Relaxed structures: Fm-3m Rh(100) on Pm-3m TmAu(110)

12 cells of Rh(100) on 5 of TmAu(110), with [02-1] along [1-1-2]; the film is strained by +3.4% and −2.5% in the plane and −0.2% along its normal. The learned potential PET-MAD placed the film on the substrate, for up to three pairs of terminations. DFT then relaxed up to 6 Å on each side of the interface, with the rest of the substrate held and the rest of the film rigid, and the same atoms of each slab alone.

The interface (Au25Rh84Tm25), relaxed in r2SCAN+rVV10:
134
Lattice="-7.0191 4.9633 0 -3.5095 -9.9265 0 0 0 38.4" pbc="T T F"
Tm -7.02 -4.964 7.273
Tm -3.51 -4.964 7.273
Tm -7.02 -0.001 7.273
Tm -3.51 -0.001 7.273
Tm -0.001 -0.001 7.273
Au -5.27 -7.447 7.582
Au -8.779 -2.484 7.582
Au -5.27 -2.484 7.582
Au -1.76 -2.484 7.582
Au -5.27 2.479 7.582
Au -8.774 -4.97 9.767
Au -5.265 -4.97 9.767
Au -8.774 -0.006 9.767
Au -5.265 -0.006 9.767
Au -1.755 -0.006 9.767
Tm -3.512 -7.452 9.965
Tm -7.022 -2.488 9.965
Tm -3.512 -2.488 9.965
Tm -7.022 2.475 9.965
Tm -3.512 2.475 9.965
Au -5.264 -7.445 12.513
Tm -7.019 -4.963 12.513
Tm -3.51 -4.963 12.513
Au -8.774 -2.482 12.513
Au -5.264 -2.482 12.513
Au -1.755 -2.482 12.513
Tm -7.019 0 12.513
Tm -3.51 0 12.513
Tm 0 0 12.513
Au -5.264 2.482 12.513
Au -8.761 -4.985 14.898
Au -1.77 -4.944 14.893
Tm -3.452 -7.42 15.017
Au -5.265 -4.969 14.973
Tm -7.077 -2.511 15.02
Tm -3.55 -2.448 14.977
Au -5.342 0.011 15.039
Au -1.684 -0.019 15.015
Tm -3.468 2.449 14.983
Tm -7.019 2.478 14.965
Au -5.098 -7.516 17.295
Au -5.407 -2.337 17.278
Au -1.723 -2.237 17.283
Au -5.307 2.228 17.285
Au -8.784 -2.49 17.512
Tm -3.491 0.021 17.524
Tm -6.961 -5.224 17.616
Tm -10.29 -4.993 17.578
Tm -3.591 -4.682 17.622
Tm -7.279 0.021 17.575
Rh -3.596 -8.261 19.669
Rh -6.248 -7.465 19.734
Rh -2.572 -5.85 19.714
Rh -5.284 -4.987 19.71
Rh -8.001 -4.108 19.718
Rh -1.757 -3.372 19.691
Rh -4.33 -2.503 19.734
Rh -6.974 -1.699 19.663
Rh -0.99 -0.872 19.727
Rh -6.072 0.842 19.733
Rh -5.307 3.343 19.695
Rh -3.533 -0.02 19.974
Rh -9.721 -4.964 21.539
Rh -7.872 -0.033 21.536
Rh -4.431 -6.625 21.584
Rh -7.097 -5.785 21.557
Rh -3.474 -4.179 21.556
Rh -6.139 -3.338 21.58
Rh -8.797 -2.498 21.622
Rh -2.651 -1.729 21.643
Rh -5.33 -0.86 21.603
Rh -1.737 0.823 21.602
Rh -4.412 1.692 21.645
Rh -7.04 2.466 21.591
Rh -3.527 -8.283 23.485
Rh -6.169 -7.454 23.476
Rh -2.655 -5.809 23.473
Rh -5.287 -4.981 23.468
Rh -7.918 -4.152 23.472
Rh -1.756 -3.351 23.48
Rh -4.404 -2.509 23.475
Rh -7.046 -1.68 23.483
Rh -0.898 -0.846 23.481
Rh -3.532 -0.018 23.479
Rh -6.167 0.81 23.482
Rh -5.308 3.315 23.481
Rh -4.41 -6.636 25.362
Rh -7.042 -5.808 25.362
Rh -9.674 -4.981 25.362
Rh -3.532 -4.154 25.362
Rh -6.164 -3.327 25.362
Rh -8.796 -2.499 25.362
Rh -2.655 -1.672 25.362
Rh -5.287 -0.845 25.362
Rh -7.919 -0.018 25.362
Rh -1.777 0.809 25.362
Rh -4.41 1.636 25.362
Rh -7.042 2.464 25.362
Rh -3.531 -8.29 27.25
Rh -6.163 -7.462 27.25
Rh -2.653 -5.808 27.25
Rh -5.286 -4.981 27.25
Rh -7.918 -4.154 27.25
Rh -1.776 -3.326 27.25
Rh -4.408 -2.499 27.25
Rh -7.04 -1.672 27.25
Rh -0.899 -0.845 27.25
Rh -3.531 -0.017 27.25
Rh -6.163 0.81 27.25
Rh -5.286 3.291 27.25
Rh -4.408 -6.637 29.136
Rh -7.04 -5.809 29.136
Rh -9.673 -4.982 29.136
Rh -3.531 -4.155 29.136
Rh -6.163 -3.328 29.136
Rh -8.795 -2.501 29.136
Rh -2.654 -1.673 29.136
Rh -5.286 -0.846 29.136
Rh -7.918 -0.019 29.136
Rh -1.776 0.808 29.136
Rh -4.408 1.635 29.136
Rh -7.04 2.463 29.136
Rh -3.528 -8.291 30.936
Rh -6.16 -7.464 30.936
Rh -2.651 -5.809 30.936
Rh -5.283 -4.982 30.936
Rh -7.915 -4.155 30.936
Rh -1.774 -3.328 30.936
Rh -4.406 -2.5 30.936
Rh -7.038 -1.673 30.936
Rh -0.896 -0.846 30.936
Rh -3.528 -0.019 30.936
Rh -6.16 0.808 30.936
Rh -5.283 3.29 30.936

The strained slab of Fm-3m Rh(100) alone (Rh84), relaxed in r2SCAN+rVV10:
84
Lattice="-7.0191 4.9633 0 -3.5095 -9.9265 0 0 0 25.6" pbc="T T F"
Rh -3.531 -8.286 7.211
Rh -6.164 -7.459 7.211
Rh -2.654 -5.804 7.211
Rh -5.286 -4.977 7.211
Rh -7.918 -4.15 7.211
Rh -1.777 -3.323 7.211
Rh -4.409 -2.496 7.211
Rh -7.041 -1.669 7.211
Rh -0.899 -0.841 7.211
Rh -3.532 -0.014 7.211
Rh -6.164 0.813 7.211
Rh -5.286 3.295 7.211
Rh -4.41 -6.632 9.021
Rh -7.042 -5.805 9.021
Rh -9.674 -4.978 9.021
Rh -3.532 -4.15 9.021
Rh -6.165 -3.323 9.021
Rh -8.797 -2.496 9.021
Rh -2.655 -1.669 9.021
Rh -5.287 -0.842 9.021
Rh -7.919 -0.014 9.021
Rh -1.778 0.813 9.021
Rh -4.41 1.64 9.021
Rh -7.042 2.467 9.021
Rh -3.532 -8.286 10.911
Rh -6.165 -7.459 10.911
Rh -2.655 -5.805 10.911
Rh -5.287 -4.978 10.911
Rh -7.919 -4.15 10.911
Rh -1.778 -3.323 10.911
Rh -4.41 -2.496 10.911
Rh -7.042 -1.669 10.911
Rh -0.9 -0.841 10.911
Rh -3.533 -0.014 10.911
Rh -6.165 0.813 10.911
Rh -5.287 3.295 10.911
Rh -4.41 -6.632 12.8
Rh -7.042 -5.805 12.8
Rh -9.674 -4.978 12.8
Rh -3.532 -4.15 12.8
Rh -6.165 -3.323 12.8
Rh -8.797 -2.496 12.8
Rh -2.655 -1.669 12.8
Rh -5.287 -0.842 12.8
Rh -7.919 -0.014 12.8
Rh -1.778 0.813 12.8
Rh -4.41 1.64 12.8
Rh -7.042 2.467 12.8
Rh -3.531 -8.286 14.688
Rh -6.163 -7.459 14.688
Rh -2.654 -5.804 14.688
Rh -5.286 -4.977 14.688
Rh -7.918 -4.15 14.688
Rh -1.776 -3.323 14.688
Rh -4.409 -2.496 14.688
Rh -7.041 -1.668 14.688
Rh -0.899 -0.841 14.688
Rh -3.531 -0.014 14.688
Rh -6.163 0.813 14.688
Rh -5.286 3.295 14.688
Rh -4.409 -6.633 16.574
Rh -7.041 -5.806 16.574
Rh -9.673 -4.979 16.574
Rh -3.531 -4.152 16.574
Rh -6.163 -3.324 16.574
Rh -8.796 -2.497 16.574
Rh -2.654 -1.67 16.574
Rh -5.286 -0.843 16.574
Rh -7.918 -0.015 16.574
Rh -1.776 0.812 16.574
Rh -4.409 1.639 16.574
Rh -7.041 2.466 16.574
Rh -3.528 -8.287 18.374
Rh -6.161 -7.46 18.374
Rh -2.651 -5.806 18.374
Rh -5.283 -4.979 18.374
Rh -7.916 -4.151 18.374
Rh -1.774 -3.324 18.374
Rh -4.406 -2.497 18.374
Rh -7.038 -1.67 18.374
Rh -0.896 -0.843 18.374
Rh -3.529 -0.015 18.374
Rh -6.161 0.812 18.374
Rh -5.283 3.294 18.374
